Relaxed structures: In0.25Ga0.75As0.125P0.875/Al0.25Ga0.75As on GaAs(001)

Each layer is strained to the substrate's lattice, and an alloy is one quasirandom cell.

A superlattice of the two layers (Al7As27Ga35In6P21), relaxed in r2SCAN:
96
Lattice="7.9917 0 0 0 7.9917 0 0 0 33.4731" pbc="T T T"
In 0.001 3.997 0.738
Ga 3.994 4.01 0.7
In 0.007 7.987 0.734
Ga 3.99 7.973 0.734
P 2.12 4.005 2.138
P 5.871 4.014 2.121
P 5.892 7.971 2.137
P 2.101 7.978 2.173
Ga 2.103 2.012 3.447
Ga 5.895 2.002 3.391
Ga 2.054 5.974 3.493
Ga 5.938 5.986 3.473
As 7.965 2.078 4.686
P 7.98 5.912 4.734
P 4.031 1.994 4.835
P 4.008 6.005 4.872
Ga 4.057 3.986 6.145
Ga 4.02 0.02 6.188
Ga 7.92 4.018 6.155
In 7.969 7.973 6.21
As 2.009 3.915 7.467
P 2.115 0.095 7.558
P 5.968 4.005 7.559
P 5.877 7.987 7.645
Ga 5.947 2.014 8.921
Ga 5.931 5.981 8.941
Ga 2.056 1.984 8.952
In 2.057 6.015 8.973
P 7.99 1.992 10.152
P 7.882 5.999 10.247
P 4.012 2.013 10.363
P 4.103 5.982 10.45
Ga 4.034 0.012 11.728
In 7.967 0.027 11.727
Ga 4.024 3.986 11.745
In 7.977 3.969 11.716
P 2.101 3.999 13.125
P 2.107 7.989 13.115
P 5.896 0.016 13.178
P 5.902 3.98 13.172
Ga 2.089 1.997 14.424
Ga 2.047 5.995 14.448
Ga 5.917 2 14.476
Ga 5.954 5.991 14.468
P 0.008 5.996 15.74
As 0.017 1.994 15.764
P 3.989 1.998 15.843
P 3.995 5.993 15.826
Ga 0.007 4.046 17.114
Ga 3.992 4.001 17.142
Al 0.01 7.94 17.12
Ga 3.995 7.985 17.142
As 6.001 4.005 18.538
As 6.003 7.981 18.538
As 1.993 4.007 18.551
As 1.994 7.979 18.55
Al 1.993 1.996 19.944
Ga 6 1.997 19.947
Al 2.004 5.994 19.968
Ga 5.989 5.993 19.964
As 0.002 1.996 21.365
As 3.995 1.999 21.359
As -0.001 5.993 21.369
As 3.997 5.992 21.38
Ga 4 0.003 22.788
Ga 4 3.992 22.787
Ga 7.987 3.995 22.781
Ga 7.987 7.99 22.783
As 1.993 0.003 24.197
As 5.998 0.001 24.201
As 1.994 3.991 24.194
As 5.997 3.992 24.199
Al 1.987 1.999 25.61
Ga 5.999 1.998 25.616
Ga 1.991 5.991 25.605
Ga 5.999 5.99 25.61
As 3.992 1.997 27.005
As 7.991 1.995 27.04
As 3.995 5.992 27.006
As 7.99 5.994 27.04
Ga 3.997 -0.001 28.415
Ga 3.996 3.994 28.415
Al 7.989 0.001 28.459
Ga 7.988 3.994 28.461
As 2.018 0.002 29.846
As 5.969 -0.001 29.851
As 2.023 3.991 29.852
As 5.964 3.993 29.857
Al 2.036 1.994 31.266
Ga 5.942 1.993 31.278
Al 2.03 5.995 31.251
Ga 5.946 5.995 31.269
As 0 1.997 32.584
As 0.002 5.991 32.576
As 3.98 5.999 32.739
As 3.984 1.988 32.768
